Relaxed crystal structures

Cr2SiO4 (Fddd), relaxed in r2SCAN:
{"group": "Fddd", "origin": 2, "cell": {"a": 5.688, "b": 9.654, "c": 11.117}, "sites": [["Cr", "16f", 0.125, 0.4891, 0.125], ["Si", "8a", 0.125, 0.125, 0.125], ["O", "32h", 0.0443, 0.2702, 0.4509]]}

MnCr2O4 (Fd-3m), relaxed in r2SCAN:
{"group": "Fd-3m", "origin": 2, "cell": {"a": 8.418}, "sites": [["Mn", "8a", 0.125, 0.125, 0.125], ["Cr", "16d", 0.5, 0.5, 0.5], ["O", "32e", 0.2634, 0.2634, 0.2634]]}

CdCr2O4 (Fd-3m), relaxed in r2SCAN:
{"group": "Fd-3m", "origin": 2, "cell": {"a": 8.608}, "sites": [["Cd", "8a", 0.125, 0.125, 0.125], ["Cr", "16d", 0.5, 0.5, 0.5], ["O", "32e", 0.2684, 0.2684, 0.2684]]}

BaCr2O4 (Pmmn), relaxed in r2SCAN:
{"group": "Pmmn", "origin": 2, "cell": {"a": 5.905, "b": 12.329, "c": 5.161}, "sites": [["Ba", "2a", 0.25, 0.25, 0.1316], ["Ba", "2b", 0.25, 0.75, 0.4438], ["Cr", "4c", 0, 0, 0], ["Cr", "4e", 0.25, 0.0051, 0.502], ["O", "4e", 0.25, 0.086, 0.8304], ["O", "4e", 0.25, 0.5804, 0.1682], ["O", "8g", -0.0029, 0.0871, 0.3333]]}

Cr2SiO4 (Fddd), relaxed in r2SCANh:
{"group": "Fddd", "origin": 2, "cell": {"a": 5.674, "b": 9.669, "c": 11.128}, "sites": [["Cr", "16f", 0.125, 0.4847, 0.125], ["Si", "8a", 0.125, 0.125, 0.125], ["O", "32h", 0.0439, 0.2708, 0.4509]]}

HgCr2O4 (Fd-3m), relaxed in r2SCAN:
{"group": "Fd-3m", "origin": 2, "cell": {"a": 8.69}, "sites": [["Hg", "8a", 0.125, 0.125, 0.125], ["Cr", "16d", 0.5, 0.5, 0.5], ["O", "32e", 0.2709, 0.2709, 0.2709]]}

NiCr2O4 (I41md), relaxed in r2SCAN:
{"group": "I4_1md", "cell": {"a": 5.97, "c": 7.998}, "sites": [["Ni", "4a", 0, 0, 0], ["Cr", "8b", 0, 0.248, 0.6157], ["O", "8b", 0, 0.2151, 0.3672], ["O", "8b", 0, 0.275, 0.8622]]}

MgCr2O4 (Fd-3m), relaxed in r2SCAN:
{"group": "Fd-3m", "origin": 2, "cell": {"a": 8.331}, "sites": [["Mg", "8a", 0.125, 0.125, 0.125], ["Cr", "16d", 0.5, 0.5, 0.5], ["O", "32e", 0.2609, 0.2609, 0.2609]]}

BeCr2O4 (Pnma), relaxed in r2SCAN:
{"group": "Pnma", "cell": {"a": 9.809, "b": 5.651, "c": 4.561}, "sites": [["Be", "4c", 0.0928, 0.25, 0.4309], ["Cr", "4a", 0, 0, 0], ["Cr", "4c", 0.2688, 0.25, 0.9968], ["O", "4c", 0.0929, 0.25, 0.775], ["O", "4c", 0.4387, 0.25, 0.2279], ["O", "8d", 0.1631, 0.0224, 0.2589]]}
